Relaxed surfaces of AlCoFe4 (P3m1)

Miller indices refer to the conventional cell with roughly a = 4.1 Å, c = 5.0 Å. A slab's termination, or an adsorbate's site, needn't be the most stable one. Unless it was free, the lattice is the bulk crystal's, which may come from another functional.

A (0001) slab (3 Al, 3 Co and 12 Fe atoms, net moment 36.4 μB), relaxed in r2SCAN with the first 6 atoms held:
18
Lattice="4.0413 0 0 -2.0207 3.4999 0 0 0 28.2219" pbc="T T F"
Al 0 0 12.092
Co 0 2.333 12.974
Fe 2.021 1.167 13.669
Fe 0 0 14.601
Fe 0 2.333 15.453
Fe 2.021 1.167 16.13
Al 0 0 7.142
Co 0 2.333 8.064
Fe 2.021 1.167 8.522
Fe 0 0 9.605
Fe 0 2.333 10.448
Fe 2.021 1.167 11.093
Al 0 0 17.141
Co 0 2.333 17.942
Fe 2.021 1.167 18.694
Fe 0 0 19.73
Fe 0 2.333 20.329
Fe 2.021 1.167 21.105

A (01-12) slab (5 Al, 5 Co and 20 Fe atoms, net moment 61.3 μB), relaxed in r2SCAN with the first 6 atoms held:
30
Lattice="4.0413 0 0 0 8.6147 0 0 0 22.456" pbc="T T F"
Fe 2.021 1.397 11.189
Fe 0 2.842 11.176
Al 0 5.706 11.187
Co 2.021 7.168 11.15
Fe 2.021 4.185 11.306
Fe 0 8.521 11.266
Al 0 0.059 7.014
Fe 2.021 4.371 7.065
Co 2.021 1.444 7.24
Fe 0 5.74 7.181
Fe 2.021 7.099 7.198
Fe 0 2.786 7.267
Co 0 4.311 9.127
Fe 0 7.175 9.137
Al 2.021 2.898 9.163
Fe 2.021 5.68 9.217
Fe 2.021 8.598 9.163
Fe 0 1.343 9.251
Co 0 1.401 13.198
Fe 0 4.22 13.234
Fe 2.021 5.688 13.212
Al 2.021 8.537 13.225
Fe 2.021 2.726 13.299
Fe 0 7.032 13.327
Co 2.021 4.255 15.127
Fe 0 8.559 15.123
Fe 0 5.57 15.242
Fe 2.021 7.103 15.334
Fe 2.021 1.3 15.392
Al 0 2.799 15.369

A (11-20) slab (6 Al, 6 Co and 24 Fe atoms, net moment 73.7 μB), relaxed in r2SCAN:
36
Lattice="5.0216 0 0 0 6.9998 0 0 0 24.2433" pbc="T T F"
Fe 4.013 2.283 7.015
Al 0.047 6.966 6.962
Fe 2.547 0.018 7.132
Fe 3.456 4.69 7.117
Fe 1.557 2.321 7.155
Co 0.977 4.668 7.159
Co 0.884 1.158 9.095
Fe 3.398 1.179 9.094
Al 0.016 3.497 9.098
Fe 2.534 3.511 9.06
Fe 1.619 5.847 9.115
Fe 4.088 5.849 9.069
Fe 2.538 0.008 11.131
Fe 1.604 2.336 11.103
Fe 4.064 2.333 11.117
Co 0.905 4.667 11.116
Fe 3.39 4.671 11.107
Al 0.024 6.996 11.113
Co 0.905 1.167 13.127
Fe 3.39 1.171 13.137
Al 0.024 3.496 13.13
Fe 2.538 3.508 13.112
Fe 1.604 5.836 13.14
Fe 4.064 5.833 13.127
Fe 1.619 2.347 15.129
Co 0.884 4.658 15.148
Fe 3.398 4.679 15.149
Al 0.016 6.997 15.145
Fe 2.534 0.011 15.183
Fe 4.088 2.349 15.174
Co 0.977 1.168 17.084
Fe 3.456 1.19 17.126
Fe 2.547 3.518 17.111
Fe 1.557 5.821 17.088
Fe 4.013 5.783 17.229
Al 0.047 3.466 17.281

A (01-11) slab (4 Al, 4 Co and 16 Fe atoms, net moment 49.2 μB), relaxed in r2SCAN with the first 10 atoms held:
24
Lattice="4.0413 0 0 -2.0207 6.1209 0 0 0 25.1552" pbc="T T F"
Fe 0 0.553 10.511
Al 2.021 2.027 10.906
Co 0 3.418 11.358
Fe 2.021 4.655 11.918
Fe 0 6.086 12.343
Fe 0 1.331 12.813
Fe 2.021 2.554 13.382
Al 0 4.028 13.777
Co 2.021 5.419 14.23
Fe 2.021 0.535 14.79
Fe 2.021 3.315 7.272
Fe 0 4.722 7.664
Al 0 0.129 7.961
Co 2.021 1.32 8.596
Fe 0 2.616 8.984
Fe 2.021 4.095 9.47
Fe 0 5.423 9.979
Fe 0 1.961 15.198
Fe 2.021 3.367 15.654
Fe 0 4.618 16.445
Al 2.021 6.061 16.692
Co 2.021 1.337 16.993
Fe 0 2.458 17.525
Fe 2.021 3.852 17.966

A (10-11) slab (4 Al, 4 Co and 16 Fe atoms, net moment 49.9 μB), relaxed in r2SCAN with the first 12 atoms held:
24
Lattice="4.0413 0 0 2.0207 6.1209 0 0 0 24.2709" pbc="T T F"
Fe 4.041 4.105 9.941
Fe 4.041 0.114 10.004
Al 2.021 2.144 9.997
Fe 2.021 0.003 11.349
Fe 2.021 4.202 11.431
Co 4.041 2.201 11.458
Fe 2.021 2.104 12.813
Al 4.041 0.143 12.868
Fe 4.041 4.234 12.875
Fe 2.021 4.123 14.22
Co 2.021 0.2 14.33
Fe 4.041 2.201 14.303
Al 4.041 4.11 7.127
Fe 2.021 2.209 7.216
Fe 2.021 6.064 7.182
Fe 2.021 0.091 8.494
Fe 4.041 2.031 8.463
Co 2.021 4.193 8.567
Fe 4.041 0.11 15.648
Fe 2.021 2.248 15.795
Al 4.041 4.207 15.775
Fe 2.021 0.17 17.221
Fe 4.041 1.942 17.168
Co 2.021 4.492 17.159

A (10-10) slab (3 Al, 3 Co and 12 Fe atoms, net moment 37.1 μB), relaxed in r2SCAN with the first 6 atoms held:
18
Lattice="4.0413 0 0 0 5.0216 0 0 0 23.473" pbc="T T F"
Al 2.021 0.031 10.57
Fe 2.021 2.54 10.57
Co 0 0.913 11.737
Fe 0 3.392 11.737
Fe 2.021 1.608 12.903
Fe 2.021 4.07 12.903
Al 0 4.933 7.113
Fe 0 2.42 7.259
Co 2.021 1.01 8.187
Fe 2.021 3.472 8.199
Fe 0 1.58 9.446
Fe 0 4.027 9.417
Al 0 0.042 14.029
Fe 0 2.55 14.054
Fe 2.021 3.419 15.25
Co 2.021 0.874 15.258
Fe 0 1.741 16.22
Fe 0 4.242 16.453

A (10-12) slab (5 Al, 5 Co and 20 Fe atoms, net moment 62.2 μB), relaxed in r2SCAN with the first 10 atoms held:
30
Lattice="4.0413 0 0 0 8.6147 0 0 0 23.5712" pbc="T T F"
Fe 2.021 6.247 10.341
Fe 0 1.969 10.381
Fe 2.021 3.956 11.15
Co 0 8.283 11.176
Fe 2.021 1.564 11.818
Al 0 5.872 11.819
Fe 0 3.403 12.381
Fe 2.021 7.74 12.421
Fe 0 1.113 13.19
Co 2.021 5.439 13.217
Fe 2.021 1.199 7.169
Co 0 5.629 7.275
Al 0 2.983 7.638
Fe 2.021 7.208 7.693
Fe 0 0.501 8.244
Fe 2.021 4.793 8.337
Co 2.021 2.498 9.125
Fe 0 6.851 9.185
Fe 0 4.411 9.742
Al 2.021 0.092 9.759
Al 2.021 3.048 13.855
Fe 0 7.326 13.885
Fe 0 4.864 14.442
Fe 2.021 0.592 14.456
Fe 2.021 6.885 15.235
Co 0 2.569 15.251
Al 0 0.164 15.941
Fe 2.021 4.532 15.932
Fe 2.021 2.01 16.362
Fe 0 6.103 16.448

A (10-13) slab (7 Al, 7 Co and 28 Fe atoms, net moment 86.5 μB), relaxed in r2SCAN with the first 16 atoms held:
42
Lattice="4.0413 0 0 2.0207 11.6387 0 0 0 24.315" pbc="T T F"
Fe 4.041 3.262 10.328
Fe 4.041 0.755 10.494
Co 2.021 9.99 10.874
Al 2.021 7.504 11.085
Fe 2.021 4.975 11.205
Fe 2.021 2.578 11.6
Fe 2.021 0.105 11.838
Fe 4.041 9.237 12.004
Co 4.041 6.832 12.384
Al 4.041 4.346 12.595
Fe 4.041 1.818 12.715
Fe 2.021 11.059 13.11
Fe 2.021 8.586 13.348
Fe 2.021 6.079 13.514
Co 2.021 3.675 13.894
Al 2.021 1.189 14.105
Fe 2.021 0.594 7.243
Fe 4.041 9.736 7.257
Fe 4.041 7.194 7.623
Al 4.041 2.236 7.993
Co 4.041 4.789 8.057
Fe 2.021 11.33 8.179
Fe 2.021 8.91 8.572
Fe 2.021 6.361 8.768
Fe 2.021 3.86 8.975
Co 2.021 1.5 9.377
Al 4.041 10.669 9.581
Fe 4.041 8.169 9.709
Fe 4.041 5.754 10.128
Fe 4.041 10.293 14.281
Fe 4.041 7.844 14.552
Fe 4.041 5.397 14.852
Fe 4.041 2.903 14.985
Co 4.041 0.554 15.413
Al 2.021 9.771 15.745
Fe 2.021 7.224 15.852
Fe 2.021 4.725 16.129
Fe 2.021 2.294 16.4
Fe 4.041 11.332 16.439
Co 4.041 8.745 16.644
Al 4.041 6.338 17.136
Fe 4.041 3.722 17.192

A (11-22) slab (7 Al, 7 Co and 28 Fe atoms, net moment 86.6 μB), relaxed in r2SCAN with the first 14 atoms held:
42
Lattice="6.4458 0 0 0 6.9998 0 0 0 24.575" pbc="T T F"
Fe 1.376 1.167 10.752
Co 4.624 4.667 10.773
Fe 5.165 2.333 11.208
Fe 1.904 5.833 11.177
Fe 5.891 0 11.793
Al 2.669 3.5 11.794
Co 3.357 1.167 12.347
Fe 0.109 4.667 12.327
Fe 0.637 2.333 12.752
Fe 3.898 5.833 12.782
Al 1.402 0 13.368
Fe 4.624 3.5 13.367
Fe 5.288 1.167 13.901
Co 2.09 4.667 13.921
Al 6.408 0.074 7.136
Fe 3.042 3.719 7.142
Fe 3.993 1.205 7.669
Co 0.86 4.797 7.754
Fe 4.459 5.799 7.97
Fe 1.251 2.313 8.132
Al 5.235 3.489 8.517
Fe 2.006 6.949 8.536
Co 5.869 1.175 9.221
Fe 2.697 4.684 9.253
Fe 3.203 2.325 9.567
Fe 6.43 5.842 9.666
Fe 0.7 3.504 10.196
Al 3.911 6.988 10.215
Fe 2.657 2.339 14.363
Fe 5.832 5.844 14.355
Al 0.173 3.486 14.904
Fe 3.36 0.001 14.958
Fe 4.002 4.679 15.403
Co 0.817 1.159 15.491
Fe 4.569 2.37 15.999
Fe 1.332 5.813 15.974
Fe 2.151 3.492 16.535
Al 5.351 0.011 16.619
Co 5.838 4.552 16.916
Fe 2.747 1.081 16.964
Fe 0.19 2.319 17.379
Fe 3.319 5.596 17.44

A (12-32) slab (9 Al, 9 Co and 36 Fe atoms, net moment 111.4 μB), relaxed in r2SCAN with the first 18 atoms held:
54
Lattice="6.4458 0 0 1.3783 9.4152 0 0 0 23.5919" pbc="T T F"
Co 3.245 0.012 10.581
Al 1.291 1.562 10.602
Fe 3.909 4.706 10.596
Fe 1.979 6.269 10.603
Fe 6.432 7.798 10.647
Fe 5.704 3.07 10.67
Fe 5.779 0.509 11.773
Fe 3.787 2.038 11.818
Co 1.978 3.667 11.751
Al 6.47 5.217 11.773
Fe 4.437 6.725 11.841
Fe 2.642 8.361 11.766
Fe 6.443 2.601 12.937
Fe 4.513 4.163 12.944
Co 7.157 7.322 12.922
Al 5.203 8.872 12.943
Fe 1.792 0.965 13.011
Fe 2.52 5.693 12.988
Al 1.53 9.365 7.128
Fe 4.483 1.323 7.19
Fe 2.673 3.05 7.234
Fe 0.873 4.712 7.182
Fe 5.238 6.21 7.263
Co 3.378 7.751 7.254
Co 0.668 2.11 8.241
Al 5.189 3.652 8.161
Fe 5.858 8.425 8.195
Fe 2.475 0.458 8.311
Fe 3.148 5.204 8.26
Fe 1.353 6.863 8.251
Fe 5.179 1.041 9.439
Fe 3.262 2.601 9.429
Co 5.876 5.745 9.417
Fe 1.255 4.141 9.483
Al 3.968 7.319 9.5
Fe 1.914 8.812 9.525
Co 4.501 1.57 14.063
Al 2.533 3.113 14.089
Fe 5.179 6.281 14.095
Fe 3.22 7.835 14.126
Fe 7.676 9.361 14.095
Fe 6.979 4.642 14.171
Fe 2.6 0.551 15.261
Fe 5.049 3.56 15.312
Co 3.27 5.196 15.286
Fe 0.633 2.023 15.378
Al 1.31 6.729 15.368
Fe 5.787 8.246 15.445
Co 1.941 9.023 16.219
Fe 1.244 4.235 16.29
Al 4.99 1.061 16.42
Fe 5.607 5.724 16.391
Fe 3.715 7.347 16.353
Fe 3.046 2.652 16.559

A (11-21) slab (6 Al, 6 Co and 24 Fe atoms, net moment 74.1 μB), relaxed in r2SCAN with the first 14 atoms held:
36
Lattice="6.4458 0 0 2.6451 5.8781 0 0 0 25.0206" pbc="T T F"
Fe 3.17 0.661 10.452
Al 7.848 5.074 10.819
Co 3.357 3.56 11.149
Fe 5.165 1.95 11.408
Fe 0.712 0.46 11.756
Fe 5.288 4.808 12.074
Fe 7.082 3.19 12.327
Al 2.669 1.726 12.694
Co 4.624 0.211 13.023
Fe 2.631 4.48 13.283
Fe 4.624 2.99 13.63
Fe 6.554 1.46 13.948
Fe 4.549 5.72 14.201
Al 6.581 4.255 14.568
Al 6.38 0.055 7.144
Co 4.619 4.519 7.595
Fe 6.405 2.752 7.741
Fe 1.925 1.266 8.043
Fe 6.623 5.662 8.364
Fe 1.968 3.945 8.476
Al 3.956 2.494 8.9
Co 5.888 1.041 9.308
Fe 3.882 5.304 9.595
Fe 5.893 3.816 9.841
Fe 1.39 2.297 10.21
Co 2.07 2.713 14.894
Fe 3.903 1.123 15.176
Fe 8.549 5.516 15.509
Fe 4.026 3.977 15.752
Fe 5.799 2.408 16.202
Al 1.409 0.934 16.522
Co 5.976 5.205 16.758
Fe 7.906 3.662 16.974
Fe 3.492 2.197 17.338
Fe 5.318 0.437 17.614
Fe 3.566 4.691 17.907

A (20-21) slab (7 Al, 7 Co and 28 Fe atoms, net moment 87 μB), relaxed in r2SCAN with the first 16 atoms held:
42
Lattice="4.0413 0 0 2.0207 10.6355 0 0 0 25.4368" pbc="T T F"
Fe 4.041 5.493 10.619
Co 2.021 9.962 10.941
Al 2.021 3.619 11.202
Fe 4.041 7.817 11.429
Fe 4.041 1.667 11.757
Fe 2.021 5.989 12.027
Fe 4.041 10.234 12.272
Co 4.041 4.069 12.594
Al 2.021 8.361 12.854
Fe 2.021 1.923 13.082
Fe 4.041 6.409 13.409
Fe 4.041 0.095 13.68
Fe 2.021 4.341 13.924
Co 4.041 8.811 14.246
Al 4.041 2.468 14.507
Fe 2.021 6.665 14.734
Fe 4.041 2.113 7.19
Fe 2.021 6.509 7.434
Co 2.021 0.648 7.724
Al 4.041 4.72 7.823
Fe 2.021 8.97 7.996
Fe 2.021 2.903 8.402
Fe 4.041 7.134 8.644
Fe 4.041 0.7 9.017
Co 2.021 5.221 9.312
Al 4.041 9.498 9.551
Fe 4.041 3.087 9.733
Fe 2.021 7.598 10.078
Fe 2.021 1.255 10.37
Fe 2.021 0.507 15.063
Fe 4.041 4.813 15.368
Fe 2.021 9.092 15.582
Co 2.021 2.917 15.941
Al 4.041 7.228 16.022
Fe 4.041 0.816 16.433
Fe 2.021 5.285 16.719
Fe 4.041 9.495 17.036
Fe 4.041 3.257 17.209
Co 2.021 7.614 17.513
Al 2.021 1.274 17.769
Fe 4.041 5.921 18.064
Fe 2.021 10.001 18.246

A (10-14) slab (9 Al, 9 Co and 36 Fe atoms, net moment 110.8 μB), relaxed in r2SCAN with the first 18 atoms held:
54
Lattice="4.0413 0 0 0 14.8729 0 0 0 23.7736" pbc="T T F"
Fe 2.021 4.168 10.615
Fe 2.021 11.621 10.661
Fe 2.021 1.743 10.765
Al 2.021 6.696 10.752
Co 2.021 9.19 10.795
Fe 2.021 14.132 10.751
Fe 0 0.873 11.797
Fe 0 8.326 11.843
Al 0 3.401 11.934
Fe 0 10.837 11.932
Fe 0 13.321 11.947
Co 0 5.896 11.977
Fe 2.021 5.032 13.025
Fe 2.021 12.452 12.978
Al 2.021 0.107 13.116
Fe 2.021 7.543 13.114
Fe 2.021 10.027 13.128
Co 2.021 2.601 13.159
Al 0 1.919 7.168
Fe 0 9.258 7.17
Fe 0 14.35 7.241
Fe 0 6.76 7.281
Fe 0 11.738 7.379
Co 0 4.35 7.47
Fe 2.021 3.305 8.305
Fe 2.021 5.804 8.333
Fe 2.021 10.735 8.25
Al 2.021 13.251 8.293
Co 2.021 0.86 8.367
Fe 2.021 8.329 8.393
Fe 0 0.075 9.517
Fe 0 7.499 9.468
Fe 0 2.579 9.57
Fe 0 5.066 9.632
Al 0 10 9.58
Co 0 12.503 9.594
Fe 0 1.731 14.191
Fe 0 6.682 14.22
Fe 0 9.136 14.211
Fe 0 4.221 14.289
Al 0 11.672 14.267
Co 0 14.157 14.298
Fe 2.021 13.332 15.406
Fe 2.021 1.021 15.543
Fe 2.021 3.511 15.5
Fe 2.021 5.971 15.457
Co 2.021 10.955 15.523
Al 2.021 8.508 15.617
Co 0 7.396 16.377
Fe 0 2.454 16.464
Fe 0 9.931 16.454
Fe 0 14.814 16.515
Al 0 4.964 16.686
Fe 0 12.391 16.67

A (02-21) slab (14 Al, 14 Co and 56 Fe atoms, net moment 172.3 μB), relaxed in r2SCAN with the first 30 atoms held:
84
Lattice="8.0826 0 0 -2.0207 10.6355 0 0 0 25.7229" pbc="T T F"
Fe 2.021 3.438 11.248
Fe 6.062 3.438 11.248
Al 0 7.074 11.216
Al 4.041 7.074 11.216
Fe -2.021 10.632 11.212
Fe 2.021 10.632 11.212
Fe 0 4.702 12.043
Fe 4.041 4.702 12.043
Co 2.021 8.292 12.027
Co 6.062 8.292 12.027
Fe 2.021 1.021 12.09
Fe 6.062 1.021 12.09
Al 0 2.333 12.869
Al 4.041 2.333 12.869
Fe 2.021 5.89 12.864
Fe 6.062 5.89 12.864
Fe 0 9.332 12.9
Fe 4.041 9.332 12.9
Co 2.021 3.55 13.68
Co 6.062 3.55 13.68
Fe 0 6.914 13.743
Fe 4.041 6.914 13.743
Fe 2.021 10.596 13.695
Fe 6.062 10.596 13.695
Fe 2.021 1.148 14.517
Fe 6.062 1.148 14.517
Al 2.021 8.226 14.521
Al 6.062 8.226 14.521
Fe 0 4.59 14.553
Fe 4.041 4.59 14.553
Co 2.021 1.234 7.304
Fe 0 4.636 7.284
Fe 4.04 4.636 7.284
Al 2.016 6.123 7.911
Al 6.065 6.18 7.854
Fe -0.056 2.264 8.019
Fe 4.099 2.262 8.018
Fe -0.003 9.338 7.972
Fe 4.046 9.29 8.042
Fe 2.02 3.562 8.513
Fe 6.063 3.662 8.666
Co 4.043 7.042 8.816
Co -0.002 7.06 8.811
Fe -1.974 10.504 8.764
Fe 1.975 10.498 8.762
Al 6.062 1.169 9.483
Fe 2.019 8.179 9.536
Fe 6.064 8.185 9.537
Al 2.021 1.211 9.634
Fe 0.02 4.72 9.599
Fe 4.022 4.713 9.599
Co -0.02 2.384 10.365
Co 4.061 2.382 10.366
Fe 2.022 5.774 10.447
Fe 6.061 5.768 10.419
Fe 0.002 9.438 10.392
Fe 4.039 9.446 10.393
Co 0.016 9.447 15.322
Co 4.026 9.437 15.326
Fe -0.001 2.215 15.422
Fe 4.041 2.189 15.432
Fe 2.022 5.844 15.357
Fe 6.06 5.847 15.354
Fe -0.009 7.111 16.125
Fe 4.05 7.087 16.136
Fe 6.062 10.461 16.131
Al 2.026 3.479 16.25
Al 6.056 3.482 16.251
Fe 2.021 10.499 16.319
Co -0.006 4.82 16.914
Co 4.046 4.76 16.93
Fe 1.925 1.109 16.985
Fe 6.156 1.11 16.984
Fe 2.022 8 17.201
Fe 6.06 8.082 17.277
Fe 4.041 2.362 17.715
Fe 0 2.538 17.742
Fe 2.025 5.614 17.787
Fe 6.057 5.637 17.78
Al 0.089 9.448 17.847
Al 3.952 9.449 17.851
Co 0 0.162 18.341
Fe 0.009 6.965 18.458
Fe 4.031 6.963 18.47
